Relaxed structures from a DFT study of an O vacancy near the interface of SiO2 on Si0.75Ge0.25(001) strained to Si

They can include metastable forms and reference structures, such as a clean host or a free molecule. Learned potentials proposed many of the starting structures, and made any amorphous part.

A reaction's end (Ge20H8O68Si113), relaxed in HSE06:
209
Lattice="10.8886 0 0 0 10.8886 0 0.5327 0.1803 30.2467" pbc="T T T"
O 2.825 8.182 0.187
O 8.329 2.703 0.28
Si 4.403 4.119 0.646
Si 1.672 7.085 0.624
Si 1.284 1.263 0.725
Si 3.937 9.31 0.661
Si 7.248 1.564 0.786
Si 7.463 7.371 0.782
Si 9.153 9.101 0.754
Si 9.449 3.767 0.86
Si 2.825 5.409 1.874
Si 2.812 0.016 1.995
Si 8.321 5.512 1.984
Si 0.095 8.186 1.976
Si 5.588 8.191 1.96
Si 5.67 2.758 2.061
Si 8.291 10.838 2.104
Si 0.052 2.59 2.192
Si 4.207 1.387 3.332
Si 1.507 4.054 3.328
Si 4.211 6.765 3.278
Si 6.993 4.135 3.403
Si 9.699 6.792 3.384
Si 1.464 9.529 3.36
Si 6.857 9.536 3.418
Si 9.612 1.261 3.528
Si 2.872 2.74 4.718
Si 2.868 8.153 4.664
Si 8.296 8.168 4.715
Si 8.304 2.737 4.78
Ge 0.138 5.391 4.763
Ge 5.531 5.426 4.757
Ge 5.503 10.893 4.792
Ge 0.117 10.797 4.851
Ge 1.532 6.812 6.134
Si 4.15 9.479 6.144
Ge 1.516 1.373 6.155
Ge 6.925 1.39 6.178
Si 9.656 4.037 6.177
Si 4.183 4.054 6.164
Ge 6.944 6.818 6.152
Si 9.603 9.452 6.198
Si 2.858 5.42 7.541
Si 8.299 5.4 7.523
Si 10.996 8.127 7.534
Si 5.536 8.17 7.527
Si 2.839 10.846 7.534
Si 8.283 10.858 7.544
Si 5.536 2.73 7.553
Si 11.003 2.7 7.554
Si 4.178 1.348 8.875
Si 9.626 1.343 8.908
Si 1.499 4.043 8.887
Si 6.937 4.055 8.896
Si 4.193 6.804 8.902
Si 9.644 6.762 8.881
Si 1.47 9.486 8.886
Si 6.909 9.506 8.891
Si 8.284 8.13 10.212
Si 2.87 2.714 10.255
Si 8.275 2.703 10.281
Ge 5.56 5.414 10.283
Ge 10.987 5.369 10.273
Si 2.84 8.167 10.268
Ge 10.982 10.833 10.287
Ge 5.517 10.868 10.274
Si 9.583 9.441 11.633
Ge 1.521 1.349 11.663
Ge 6.882 1.369 11.714
Si 4.208 4.033 11.679
Si 9.614 4.026 11.685
Ge 1.509 6.756 11.667
Ge 6.956 6.809 11.693
Si 4.16 9.517 11.684
Si 10.995 2.683 13.015
Si 10.924 8.074 12.984
Si 5.544 8.194 13.027
Si 8.21 10.763 12.999
Si 2.913 5.397 13.057
Si 8.286 5.382 13.081
Si 2.857 10.877 13.101
Si 5.512 2.743 13.15
Si 9.594 1.244 14.24
Si 1.505 4.034 14.344
Si 1.425 9.413 14.265
Si 4.277 6.817 14.403
Si 9.602 6.765 14.44
Si 4.168 1.375 14.547
Si 6.926 4.091 14.509
Si 6.862 9.487 14.472
Si 10.884 10.684 15.547
Si 2.817 8.159 15.648
Si 8.341 2.609 15.669
Ge 11.056 5.411 15.74
Si 8.231 8.101 15.814
Si 2.94 2.927 15.854
Ge 5.573 10.919 15.949
Ge 5.72 5.623 15.95
O 1.017 0.774 16.363
Si 10.058 3.604 16.881
Si 1.745 6.626 17.031
Si 9.421 9.646 17.03
Si 4.014 4.529 17.087
Si 4.002 9.529 17.103
Si 7.362 1.119 17.192
Si 0.749 1.973 17.413
O 2.248 2.591 17.362
O 2.891 5.622 17.574
Ge 7.007 7.003 17.581
O 8.402 10.813 17.554
H 6.403 4.077 17.83
H 3.081 10.407 17.877
H 9.627 4.024 18.221
H 4.36 3.82 18.324
O 1.127 7.311 18.361
O 9.989 8.964 18.403
O 7.141 1.885 18.629
Si 5.422 8.487 18.611
O 11.146 1.284 18.787
Si 6.811 3.414 19.067
Si 10.718 7.753 19.185
O 9.737 6.472 19.343
O 6.013 9.823 19.392
O 8.01 4.376 19.62
Si 8.199 5.999 19.551
O 4.805 7.534 19.801
O 5.693 3.351 20.224
Si 10.91 1.355 20.376
O 11.214 8.288 20.622
O 4.755 0.925 20.749
O 9.333 1.279 20.771
Si 5.673 10.491 20.834
O 0.65 2.745 20.861
O 7.785 6.516 21.041
O 0.728 10.93 21.023
O 3.247 3.039 21.114
Si 4.744 2.481 21.202
Si 4.586 7.787 21.388
O 7.054 10.934 21.523
O 1.63 5.068 21.606
Si 10.988 9.552 21.597
Si 1.806 3.446 21.732
O 3.071 7.37 21.747
O 4.881 9.357 21.689
Si 8.606 0.27 21.819
O 9.384 9.744 21.751
O 5.568 6.879 22.287
Si 2.347 6.169 22.545
Si 7.047 6.265 22.464
O 5.326 2.64 22.705
O 6.993 4.693 22.861
O 0.765 9.267 23.027
O 1.588 2.89 23.227
O 8.756 0.871 23.3
O 3.476 5.332 23.343
O 1.334 6.785 23.632
Si 6.213 3.545 23.706
O 7.762 7.062 23.672
H 1.998 3.312 23.986
Si 0.691 8.155 24.189
O 7.197 2.568 24.529
O 10.069 7.833 24.582
Si 8.069 1.219 24.706
O 5.285 4.273 24.815
Si 3.921 5.121 24.868
Si 8.632 7.298 25.009
O 7.149 10.848 25.186
O 2.719 4.242 25.521
O 1.455 8.709 25.477
O 4.113 6.543 25.589
O 9.275 1.503 25.74
O 8.762 5.883 25.799
O 7.991 8.441 25.967
O 5.458 8.825 25.967
Si 6.877 9.595 26.184
H 2.905 10.651 26.197
O 0.753 2.696 26.37
Si 4.568 7.657 26.672
Si 2.191 9.47 26.692
Si 2.019 3.589 26.824
Si 10.149 2.255 26.861
O 9.382 3.642 27.228
Si 8.986 5.218 27.257
O 3.265 8.39 27.293
O 3.116 2.66 27.552
O 5.301 4.173 27.656
O 6.892 10.215 27.682
O 1.599 4.788 27.806
O 5.42 6.85 27.797
O 1.097 9.95 27.787
O 5.344 1.472 28.007
O 10.18 6.052 27.991
O 10.346 1.179 28.064
O 7.61 5.366 28.078
Si 4.555 2.856 28.253
Si 6.031 5.456 28.352
Si 6.13 0.262 28.754
Si 0.586 5.529 28.816
Si 11.021 10.774 28.79
O 9.921 9.757 29.424
O 1.412 6.712 29.538
H 7.711 7.314 29.596
O 5.092 10.223 29.58
O 7.206 0.961 29.724
O 4.383 3.168 29.832
O 10.931 4.453 29.881
H 2.385 2.391 30.014
O 5.776 5.367 29.955
O 0.954 0.37 30.088

A reaction's end (Ge20H6O68Si113), relaxed in HSE06:
207
Lattice="10.8886 0 0 0 10.8886 0 0.5327 0.1803 30.2467" pbc="T T T"
O 2.843 8.184 0.181
O 8.346 2.703 0.28
Si 4.429 4.122 0.635
Si 1.686 7.089 0.618
Si 1.308 1.269 0.72
Si 3.961 9.307 0.656
Si 7.268 1.557 0.776
Si 7.489 7.375 0.796
Si 9.179 9.105 0.769
Si 9.461 3.773 0.861
Si 2.848 5.412 1.867
Si 2.839 0.02 1.992
Si 8.347 5.517 2
Si 0.125 8.192 1.987
Si 5.61 8.197 1.967
Si 5.699 2.764 2.057
Si 8.315 10.846 2.111
Si 0.074 2.597 2.189
Si 4.234 1.397 3.334
Si 1.534 4.06 3.331
Si 4.234 6.77 3.281
Si 7.019 4.138 3.413
Si 9.729 6.8 3.398
Si 1.495 9.538 3.37
Si 6.883 9.544 3.426
Si 9.638 1.273 3.533
Si 2.906 2.754 4.727
Si 2.901 8.163 4.676
Si 8.327 8.184 4.728
Si 8.337 2.75 4.793
Ge 0.174 5.401 4.775
Ge 5.561 5.438 4.764
Ge 5.534 10.908 4.8
Ge 0.147 10.814 4.859
Ge 1.548 1.389 6.167
Ge 6.959 1.402 6.192
Si 4.221 4.069 6.18
Si 9.691 4.051 6.193
Ge 1.569 6.822 6.152
Ge 6.975 6.833 6.162
Si 4.185 9.494 6.156
Si 9.637 9.47 6.213
Si 8.337 5.423 7.535
Si 0.146 8.146 7.549
Si 5.574 8.19 7.545
Si 2.876 10.865 7.546
Si 0.155 2.721 7.575
Si 5.582 2.749 7.571
Si 2.903 5.437 7.566
Si 8.321 10.881 7.568
Si 4.215 1.371 8.888
Si 9.668 1.368 8.936
Si 1.545 4.059 8.916
Si 6.989 4.077 8.916
Si 4.239 6.827 8.93
Si 9.683 6.783 8.897
Si 1.511 9.506 8.902
Si 6.945 9.528 8.915
Si 8.329 8.155 10.233
Si 2.914 2.726 10.289
Si 8.341 2.75 10.318
Ge 5.611 5.43 10.307
Ge 11.037 5.401 10.293
Si 2.881 8.196 10.295
Ge 5.551 10.902 10.293
Ge 11.03 10.854 10.308
Ge 1.568 1.355 11.705
Ge 6.917 1.421 11.715
Si 4.248 4.061 11.706
Si 9.704 4.061 11.741
Ge 1.546 6.79 11.7
Ge 7.017 6.822 11.715
Si 9.631 9.466 11.656
Si 4.188 9.559 11.712
Si 10.973 8.112 13.032
Si 5.579 8.213 13.009
Si 8.26 10.825 12.979
Si 11.098 2.716 13.084
Si 2.945 5.421 13.086
Si 8.385 5.438 13.126
Si 5.56 2.783 13.179
Si 2.881 10.889 13.178
Si 9.644 1.281 14.25
Si 4.294 6.863 14.394
Si 1.444 9.414 14.38
Si 6.912 9.523 14.4
Si 1.631 4.041 14.46
Si 7.012 4.133 14.506
Si 9.704 6.809 14.533
Si 4.208 1.421 14.587
Si 10.908 10.764 15.621
Si 8.403 2.643 15.684
Si 2.839 8.11 15.748
Ge 11.158 5.402 15.848
Si 8.302 8.255 15.788
Ge 5.79 5.715 15.862
Ge 5.61 10.891 15.875
Si 3.103 2.969 16.041
O 1.067 0.916 16.334
Si 10.069 3.636 16.983
Si 7.263 1.201 17.126
Si 3.977 9.621 17.086
Si 9.395 9.805 17.114
Si 4.367 4.518 17.244
Si 1.913 6.497 17.203
Ge 6.942 7.23 17.447
Si 0.799 2.036 17.471
O 2.313 2.634 17.496
O 8.345 10.962 17.677
O 3.14 5.549 17.765
H 3.039 10.564 17.752
O 6.593 2.145 18.294
H 9.572 4.006 18.323
O 10 8.952 18.382
O 1.107 7.159 18.457
Si 5.359 8.589 18.598
O 11.167 1.266 18.794
Si 6.023 3.592 18.816
O 7.332 4.569 19.05
Si 10.618 7.651 19.141
O 9.552 6.415 19.156
Si 7.95 6.067 19.325
O 5.986 9.858 19.447
O 4.79 7.549 19.744
O 5.348 3.365 20.264
Si 10.812 1.267 20.364
O 11.019 8.146 20.628
O 9.218 1.156 20.687
O 4.651 0.869 20.821
O 7.715 6.362 20.918
Si 5.595 10.459 20.903
O 0.465 2.656 20.958
O 0.608 10.812 20.97
Si 4.568 2.41 21.303
O 3.03 2.831 21.349
Si 4.545 7.723 21.341
O 1.539 4.992 21.619
Si 10.865 9.445 21.574
O 6.956 10.905 21.626
O 3.035 7.257 21.666
O 4.806 9.285 21.705
Si 8.527 0.22 21.827
Si 1.596 3.371 21.849
O 9.272 9.674 21.79
O 5.542 6.807 22.215
Si 7.019 6.175 22.372
Si 2.31 6.094 22.519
O 5.262 2.58 22.752
O 6.956 4.611 22.796
O 0.712 9.191 22.976
O 8.761 0.885 23.272
O 3.446 5.261 23.314
O 1.263 2.956 23.367
O 1.348 6.745 23.63
O 7.761 6.97 23.573
Si 6.187 3.503 23.7
H 1.764 3.334 24.094
Si 0.663 8.104 24.161
O 7.184 2.545 24.528
O 10.042 7.76 24.535
Si 8.08 1.21 24.69
O 5.286 4.273 24.804
Si 3.908 5.101 24.842
Si 8.595 7.232 24.935
O 7.171 10.827 25.163
O 2.72 4.233 25.533
O 4.105 6.542 25.529
O 1.398 8.695 25.45
O 9.291 1.499 25.719
O 8.73 5.837 25.76
O 7.944 8.385 25.878
O 5.434 8.832 25.952
H 2.88 10.619 26.147
Si 6.873 9.57 26.15
O 0.763 2.696 26.402
Si 4.55 7.643 26.631
Si 2.162 9.446 26.656
Si 2.038 3.581 26.846
Si 10.15 2.247 26.856
O 9.369 3.627 27.221
Si 8.986 5.206 27.229
O 3.235 8.36 27.248
O 3.142 2.647 27.558
O 5.333 4.152 27.645
O 6.914 10.187 27.655
O 1.633 4.783 27.834
O 5.404 6.83 27.752
O 1.091 9.941 27.767
O 10.203 6.037 27.934
O 5.374 1.452 27.998
O 10.335 1.165 28.055
O 7.623 5.387 28.068
Si 4.588 2.838 28.248
Si 6.039 5.454 28.329
Si 6.164 0.239 28.738
Si 0.592 5.537 28.805
Si 11.034 10.772 28.782
O 9.947 9.758 29.439
O 1.403 6.726 29.537
H 7.743 7.311 29.61
O 5.126 10.204 29.57
O 7.238 0.942 29.712
O 4.426 3.153 29.829
O 10.918 4.473 29.871
O 5.78 5.377 29.932
H 2.418 2.412 30.03
O 0.991 0.387 30.057
